Relaxed structures from a DFT study of atomic O adsorbed on Ir(211) precovered with 7.7 O per nm²

They can include metastable forms and reference structures, such as a clean host or a free molecule. Learned potentials proposed many of the starting structures, and made any amorphous part.

A slab (Ir120O15), relaxed in rev-vdW-DF2 with the first 60 atoms held:
135
Lattice="13.643 0 0 -2.7286 13.3674 0 0 0 22.5" pbc="T T F"
Ir 6.822 0 6
Ir -0.273 1.337 6
Ir 6.276 2.674 6
Ir -0.819 4.01 6
Ir 5.73 5.347 6
Ir -1.364 6.684 6
Ir 5.184 8.02 6
Ir -1.91 9.357 6
Ir 4.639 10.694 6
Ir -2.456 12.031 6
Ir 2.183 0.446 6.788
Ir 8.732 1.782 6.788
Ir 1.637 3.119 6.788
Ir 8.186 4.456 6.788
Ir 1.091 5.792 6.788
Ir 7.64 7.129 6.788
Ir 0.546 8.466 6.788
Ir 7.094 9.803 6.788
Ir 0 11.139 6.788
Ir 6.549 12.476 6.788
Ir 11.187 0.891 7.575
Ir 4.093 2.228 7.575
Ir 10.642 3.565 7.575
Ir 3.547 4.901 7.575
Ir 10.096 6.238 7.575
Ir 3.002 7.575 7.575
Ir 9.55 8.912 7.575
Ir 2.456 10.248 7.575
Ir 9.004 11.585 7.575
Ir 1.91 12.922 7.575
Ir 0 0 8.363
Ir 6.549 1.337 8.363
Ir -0.546 2.674 8.363
Ir 6.003 4.01 8.363
Ir -1.091 5.347 8.363
Ir 5.457 6.684 8.363
Ir -1.637 8.02 8.363
Ir 4.912 9.357 8.363
Ir -2.183 10.694 8.363
Ir 4.366 12.031 8.363
Ir 9.004 0.446 9.151
Ir 1.91 1.782 9.151
Ir 8.459 3.119 9.151
Ir 1.364 4.456 9.151
Ir 7.913 5.792 9.151
Ir 0.819 7.129 9.151
Ir 7.367 8.466 9.151
Ir 0.273 9.803 9.151
Ir 6.822 11.139 9.151
Ir -0.273 12.476 9.151
Ir 4.366 0.891 9.938
Ir 10.914 2.228 9.938
Ir 3.82 3.565 9.938
Ir 10.369 4.901 9.938
Ir 3.274 6.238 9.938
Ir 9.823 7.575 9.938
Ir 2.729 8.912 9.938
Ir 9.277 10.248 9.938
Ir 2.183 11.585 9.938
Ir 8.732 12.922 9.938
Ir 6.796 0.002 10.708
Ir 13.347 1.333 10.728
Ir 6.253 2.661 10.714
Ir 12.801 3.996 10.708
Ir 5.71 5.343 10.694
Ir 12.25 6.685 10.709
Ir 5.155 8.024 10.712
Ir 11.711 9.347 10.71
Ir 4.612 10.682 10.708
Ir 11.161 12.035 10.711
Ir 8.717 1.776 11.446
Ir 0.529 8.463 11.441
Ir 2.166 0.446 11.454
Ir 1.626 3.112 11.464
Ir 8.164 4.445 11.489
Ir 1.065 5.795 11.495
Ir 7.606 7.129 11.481
Ir 7.083 9.802 11.45
Ir -0.021 11.131 11.501
Ir 6.517 12.472 11.495
Ir 11.196 0.891 12.311
Ir 4.081 2.223 12.306
Ir 10.631 3.565 12.299
Ir 3.541 4.905 12.29
Ir 10.109 6.244 12.3
Ir 3.003 7.574 12.303
Ir 9.548 8.901 12.296
Ir 2.451 10.245 12.301
Ir 8.997 11.589 12.297
Ir 1.911 12.92 12.303
Ir 5.99 4.037 13.077
Ir 12.538 5.351 13.065
Ir 5.461 6.657 13.08
Ir 11.441 10.682 13.065
Ir 4.349 12.026 13.066
Ir 6.514 1.335 13.156
Ir 13.046 2.682 13.154
Ir 11.977 8.011 13.165
Ir 4.877 9.341 13.164
Ir 10.879 13.339 13.156
Ir 8.998 0.405 13.816
Ir 8.434 3.141 13.809
Ir 1.375 4.504 13.806
Ir 7.908 5.792 13.771
Ir 0.82 7.096 13.823
Ir 7.357 8.431 13.812
Ir 0.256 9.824 13.818
Ir 6.795 11.17 13.817
Ir -0.253 12.448 13.8
Ir 1.93 1.778 13.877
Ir 4.372 0.931 14.677
Ir 10.887 2.254 14.671
Ir 3.913 3.562 14.668
Ir 10.356 4.865 14.657
Ir 3.293 6.247 14.665
Ir 9.757 7.596 14.668
Ir 2.728 8.911 14.678
Ir 9.345 10.246 14.663
Ir 2.191 11.558 14.663
Ir 8.67 12.885 14.677
O 0.549 2.993 14.844
O 1.115 0.13 14.865
O 7.677 1.562 14.864
O -0.502 8.248 14.874
O 6.051 9.589 14.866
O 10.429 6.307 15.936
O 2.303 12.998 15.942
O 11.465 0.942 15.972
O 10.881 3.625 16.039
O 3.988 4.998 15.958
O 3.312 7.626 16.005
O 9.813 8.961 16.03
O 2.756 10.315 16.015
O 9.335 11.652 15.996
O 4.371 2.292 16.051

A slab (Ir120O15), relaxed in rev-vdW-DF2 with the first 60 atoms held:
135
Lattice="13.643 0 0 -2.7286 13.3674 0 0 0 22.5" pbc="T T F"
Ir 6.822 0 6
Ir -0.273 1.337 6
Ir 6.276 2.674 6
Ir -0.819 4.01 6
Ir 5.73 5.347 6
Ir -1.364 6.684 6
Ir 5.184 8.02 6
Ir -1.91 9.357 6
Ir 4.639 10.694 6
Ir -2.456 12.031 6
Ir 2.183 0.446 6.788
Ir 8.732 1.782 6.788
Ir 1.637 3.119 6.788
Ir 8.186 4.456 6.788
Ir 1.091 5.792 6.788
Ir 7.64 7.129 6.788
Ir 0.546 8.466 6.788
Ir 7.094 9.803 6.788
Ir 0 11.139 6.788
Ir 6.549 12.476 6.788
Ir 11.187 0.891 7.575
Ir 4.093 2.228 7.575
Ir 10.642 3.565 7.575
Ir 3.547 4.901 7.575
Ir 10.096 6.238 7.575
Ir 3.002 7.575 7.575
Ir 9.55 8.912 7.575
Ir 2.456 10.248 7.575
Ir 9.004 11.585 7.575
Ir 1.91 12.922 7.575
Ir 0 0 8.363
Ir 6.549 1.337 8.363
Ir -0.546 2.674 8.363
Ir 6.003 4.01 8.363
Ir -1.091 5.347 8.363
Ir 5.457 6.684 8.363
Ir -1.637 8.02 8.363
Ir 4.912 9.357 8.363
Ir -2.183 10.694 8.363
Ir 4.366 12.031 8.363
Ir 9.004 0.446 9.151
Ir 1.91 1.782 9.151
Ir 8.459 3.119 9.151
Ir 1.364 4.456 9.151
Ir 7.913 5.792 9.151
Ir 0.819 7.129 9.151
Ir 7.367 8.466 9.151
Ir 0.273 9.803 9.151
Ir 6.822 11.139 9.151
Ir -0.273 12.476 9.151
Ir 4.366 0.891 9.938
Ir 10.914 2.228 9.938
Ir 3.82 3.565 9.938
Ir 10.369 4.901 9.938
Ir 3.274 6.238 9.938
Ir 9.823 7.575 9.938
Ir 2.729 8.912 9.938
Ir 9.277 10.248 9.938
Ir 2.183 11.585 9.938
Ir 8.732 12.922 9.938
Ir 6.792 0.002 10.712
Ir 13.347 1.328 10.716
Ir 6.249 2.66 10.71
Ir 12.801 4.005 10.697
Ir 5.702 5.352 10.715
Ir 12.248 6.69 10.719
Ir 5.164 8.007 10.721
Ir 11.708 9.346 10.709
Ir 4.617 10.691 10.694
Ir 11.159 12.033 10.711
Ir 2.166 0.447 11.444
Ir 8.717 1.779 11.448
Ir 7.636 7.129 11.434
Ir 1.613 3.12 11.511
Ir 8.157 4.454 11.497
Ir 1.058 5.789 11.484
Ir 0.534 8.45 11.475
Ir 7.071 9.792 11.489
Ir -0.027 11.133 11.5
Ir 6.515 12.478 11.482
Ir 11.187 0.886 12.299
Ir 4.085 2.227 12.305
Ir 10.629 3.565 12.291
Ir 3.562 4.906 12.285
Ir 10.092 6.243 12.305
Ir 3.008 7.569 12.289
Ir 9.539 8.911 12.301
Ir 2.446 10.247 12.291
Ir 9.015 11.593 12.298
Ir 1.913 12.926 12.305
Ir 13.081 2.7 13.08
Ir 5.989 4.008 13.069
Ir 12.523 5.318 13.063
Ir 4.899 9.386 13.082
Ir 11.438 10.697 13.065
Ir 4.369 12.008 13.081
Ir 6.518 1.326 13.168
Ir 5.406 6.683 13.194
Ir 11.973 8.012 13.166
Ir 10.886 13.359 13.16
Ir 8.996 0.413 13.811
Ir 1.891 1.814 13.817
Ir 8.449 3.16 13.819
Ir 1.33 4.428 13.833
Ir 7.905 5.76 13.815
Ir 7.336 8.477 13.803
Ir 0.282 9.833 13.812
Ir 6.818 11.139 13.771
Ir -0.267 12.439 13.823
Ir 0.783 7.099 13.866
Ir 4.357 0.901 14.675
Ir 10.993 2.235 14.664
Ir 3.853 3.52 14.663
Ir 10.376 4.89 14.669
Ir 3.261 6.232 14.669
Ir 9.81 7.591 14.67
Ir 2.829 8.974 14.671
Ir 9.266 10.21 14.659
Ir 2.198 11.571 14.664
Ir 8.665 12.945 14.667
O 1.14 0.23 14.867
O 7.696 1.583 14.865
O 6.586 6.905 14.88
O -0.552 8.338 14.878
O 1.271 5.755 15.347
O 4.074 4.961 15.9
O 3.452 7.699 15.947
O 9.329 11.654 15.938
O 11.444 0.943 16.03
O 4.368 2.268 16.04
O 11.023 3.648 15.987
O 10.405 6.295 15.982
O 9.781 8.968 16.036
O 2.86 10.364 16.013
O 2.234 12.976 15.979

A slab (Ir120O15), relaxed in rev-vdW-DF2 with the first 60 atoms held:
135
Lattice="13.643 0 0 -2.7286 13.3674 0 0 0 22.5" pbc="T T F"
Ir 6.822 0 6
Ir -0.273 1.337 6
Ir 6.276 2.674 6
Ir -0.819 4.01 6
Ir 5.73 5.347 6
Ir -1.364 6.684 6
Ir 5.184 8.02 6
Ir -1.91 9.357 6
Ir 4.639 10.694 6
Ir -2.456 12.031 6
Ir 2.183 0.446 6.788
Ir 8.732 1.782 6.788
Ir 1.637 3.119 6.788
Ir 8.186 4.456 6.788
Ir 1.091 5.792 6.788
Ir 7.64 7.129 6.788
Ir 0.546 8.466 6.788
Ir 7.094 9.803 6.788
Ir 0 11.139 6.788
Ir 6.549 12.476 6.788
Ir 11.187 0.891 7.575
Ir 4.093 2.228 7.575
Ir 10.642 3.565 7.575
Ir 3.547 4.901 7.575
Ir 10.096 6.238 7.575
Ir 3.002 7.575 7.575
Ir 9.55 8.912 7.575
Ir 2.456 10.248 7.575
Ir 9.004 11.585 7.575
Ir 1.91 12.922 7.575
Ir 0 0 8.363
Ir 6.549 1.337 8.363
Ir -0.546 2.674 8.363
Ir 6.003 4.01 8.363
Ir -1.091 5.347 8.363
Ir 5.457 6.684 8.363
Ir -1.637 8.02 8.363
Ir 4.912 9.357 8.363
Ir -2.183 10.694 8.363
Ir 4.366 12.031 8.363
Ir 9.004 0.446 9.151
Ir 1.91 1.782 9.151
Ir 8.459 3.119 9.151
Ir 1.364 4.456 9.151
Ir 7.913 5.792 9.151
Ir 0.819 7.129 9.151
Ir 7.367 8.466 9.151
Ir 0.273 9.803 9.151
Ir 6.822 11.139 9.151
Ir -0.273 12.476 9.151
Ir 4.366 0.891 9.938
Ir 10.914 2.228 9.938
Ir 3.82 3.565 9.938
Ir 10.369 4.901 9.938
Ir 3.274 6.238 9.938
Ir 9.823 7.575 9.938
Ir 2.729 8.912 9.938
Ir 9.277 10.248 9.938
Ir 2.183 11.585 9.938
Ir 8.732 12.922 9.938
Ir 13.344 1.327 10.716
Ir 6.25 2.671 10.701
Ir 12.797 4.008 10.715
Ir 5.705 5.35 10.712
Ir 12.255 6.671 10.713
Ir 5.163 8.016 10.729
Ir 11.714 9.354 10.694
Ir 4.613 10.681 10.711
Ir 11.16 12.034 10.713
Ir 4.068 13.36 10.7
Ir 2.166 0.445 11.443
Ir 1.075 5.788 11.443
Ir 8.707 1.777 11.476
Ir 1.621 3.119 11.488
Ir 8.158 4.44 11.498
Ir 7.628 7.125 11.466
Ir 0.517 8.452 11.485
Ir 7.083 9.802 11.46
Ir -0.028 11.137 11.485
Ir 6.517 12.48 11.5
Ir 11.19 0.887 12.285
Ir 4.078 2.23 12.295
Ir 10.642 3.564 12.284
Ir 3.549 4.898 12.31
Ir 10.098 6.229 12.299
Ir 2.997 7.577 12.304
Ir 9.532 8.911 12.298
Ir 2.473 10.252 12.301
Ir 9.002 11.594 12.299
Ir 1.898 12.912 12.292
Ir 6.513 1.329 13.064
Ir 13.067 2.666 13.097
Ir 6.011 3.968 13.081
Ir 11.992 8.044 13.078
Ir 11.463 10.667 13.079
Ir 4.358 12.071 13.08
Ir 12.517 5.34 13.161
Ir 5.407 6.657 13.152
Ir 4.862 9.364 13.158
Ir 10.892 13.357 13.166
Ir 1.895 1.819 13.817
Ir 1.364 4.413 13.817
Ir 7.931 5.746 13.799
Ir 0.785 7.141 13.803
Ir 0.266 9.806 13.769
Ir 6.817 11.182 13.799
Ir -0.274 12.445 13.812
Ir 8.959 0.41 13.854
Ir 8.4 3.131 13.854
Ir 7.402 8.48 13.877
Ir 4.453 0.901 14.665
Ir 11.008 2.244 14.656
Ir 3.832 3.547 14.669
Ir 10.337 4.915 14.67
Ir 3.248 6.245 14.674
Ir 9.907 7.609 14.668
Ir 2.652 8.871 14.671
Ir 9.37 10.248 14.668
Ir 2.174 11.62 14.659
Ir 8.711 12.893 14.67
O 6.588 6.824 14.838
O 1.158 0.238 14.872
O 0.037 5.558 14.869
O 6.002 9.669 14.854
O 8.867 1.81 15.28
O 11.65 0.931 15.943
O 11.081 3.706 15.941
O 2.776 10.316 15.945
O 4.454 2.303 15.998
O 3.868 4.96 15.98
O 10.412 6.323 16.003
O 3.166 7.614 16.04
O 9.926 8.988 16.021
O 9.338 11.632 16.002
O 2.233 12.984 16.019

A slab (Ir120O15), relaxed in rev-vdW-DF2 with the first 60 atoms held:
135
Lattice="13.643 0 0 -2.7286 13.3674 0 0 0 22.5" pbc="T T F"
Ir 6.822 0 6
Ir -0.273 1.337 6
Ir 6.276 2.674 6
Ir -0.819 4.01 6
Ir 5.73 5.347 6
Ir -1.364 6.684 6
Ir 5.184 8.02 6
Ir -1.91 9.357 6
Ir 4.639 10.694 6
Ir -2.456 12.031 6
Ir 2.183 0.446 6.788
Ir 8.732 1.782 6.788
Ir 1.637 3.119 6.788
Ir 8.186 4.456 6.788
Ir 1.091 5.792 6.788
Ir 7.64 7.129 6.788
Ir 0.546 8.466 6.788
Ir 7.094 9.803 6.788
Ir 0 11.139 6.788
Ir 6.549 12.476 6.788
Ir 11.187 0.891 7.575
Ir 4.093 2.228 7.575
Ir 10.642 3.565 7.575
Ir 3.547 4.901 7.575
Ir 10.096 6.238 7.575
Ir 3.002 7.575 7.575
Ir 9.55 8.912 7.575
Ir 2.456 10.248 7.575
Ir 9.004 11.585 7.575
Ir 1.91 12.922 7.575
Ir 0 0 8.363
Ir 6.549 1.337 8.363
Ir -0.546 2.674 8.363
Ir 6.003 4.01 8.363
Ir -1.091 5.347 8.363
Ir 5.457 6.684 8.363
Ir -1.637 8.02 8.363
Ir 4.912 9.357 8.363
Ir -2.183 10.694 8.363
Ir 4.366 12.031 8.363
Ir 9.004 0.446 9.151
Ir 1.91 1.782 9.151
Ir 8.459 3.119 9.151
Ir 1.364 4.456 9.151
Ir 7.913 5.792 9.151
Ir 0.819 7.129 9.151
Ir 7.367 8.466 9.151
Ir 0.273 9.803 9.151
Ir 6.822 11.139 9.151
Ir -0.273 12.476 9.151
Ir 4.366 0.891 9.938
Ir 10.914 2.228 9.938
Ir 3.82 3.565 9.938
Ir 10.369 4.901 9.938
Ir 3.274 6.238 9.938
Ir 9.823 7.575 9.938
Ir 2.729 8.912 9.938
Ir 9.277 10.248 9.938
Ir 2.183 11.585 9.938
Ir 8.732 12.922 9.938
Ir 6.796 0.004 10.711
Ir 13.348 1.334 10.728
Ir 6.254 2.663 10.708
Ir 12.801 3.997 10.709
Ir 5.706 5.349 10.709
Ir 12.253 6.686 10.71
Ir 5.159 8.007 10.714
Ir 11.71 9.345 10.709
Ir 4.617 10.69 10.694
Ir 11.157 12.034 10.71
Ir 8.718 1.779 11.445
Ir 7.624 7.125 11.439
Ir 0.535 8.463 11.449
Ir 2.167 0.445 11.455
Ir 1.627 3.115 11.467
Ir 8.164 4.452 11.5
Ir 1.06 5.792 11.491
Ir 7.073 9.791 11.489
Ir -0.023 11.133 11.499
Ir 6.517 12.478 11.482
Ir 11.19 0.886 12.305
Ir 4.078 2.222 12.304
Ir 10.637 3.567 12.301
Ir 3.546 4.908 12.297
Ir 10.097 6.241 12.305
Ir 3.005 7.569 12.298
Ir 9.545 8.911 12.301
Ir 2.447 10.249 12.29
Ir 9.014 11.588 12.299
Ir 1.918 12.922 12.305
Ir 5.985 4.009 13.061
Ir 12.538 5.352 13.068
Ir 4.899 9.38 13.08
Ir 11.45 10.684 13.066
Ir 4.369 12.001 13.077
Ir 6.519 1.324 13.155
Ir 13.042 2.683 13.154
Ir 5.435 6.684 13.16
Ir 11.971 8.015 13.166
Ir 10.878 13.337 13.159
Ir 8.986 0.412 13.808
Ir 8.442 3.153 13.818
Ir 1.367 4.501 13.804
Ir 7.915 5.757 13.821
Ir 0.819 7.096 13.819
Ir 7.346 8.484 13.811
Ir 0.269 9.835 13.82
Ir 6.812 11.134 13.771
Ir -0.247 12.444 13.805
Ir 1.93 1.776 13.878
Ir 4.372 0.93 14.675
Ir 10.898 2.216 14.675
Ir 3.903 3.547 14.665
Ir 10.37 4.897 14.669
Ir 3.228 6.253 14.671
Ir 9.818 7.592 14.674
Ir 2.815 8.933 14.668
Ir 9.268 10.215 14.661
Ir 2.212 11.551 14.661
Ir 8.651 12.928 14.672
O 0.546 2.987 14.845
O 1.119 0.128 14.862
O 7.674 1.578 14.864
O 6.591 6.904 14.876
O -0.482 8.263 14.866
O 3.939 4.989 15.946
O 9.34 11.653 15.945
O 2.306 12.995 15.938
O 11.369 0.924 16.037
O 10.97 3.636 15.992
O 10.431 6.302 15.982
O 3.316 7.635 16.01
O 9.792 8.97 16.035
O 2.839 10.332 16.009
O 4.381 2.289 16.052
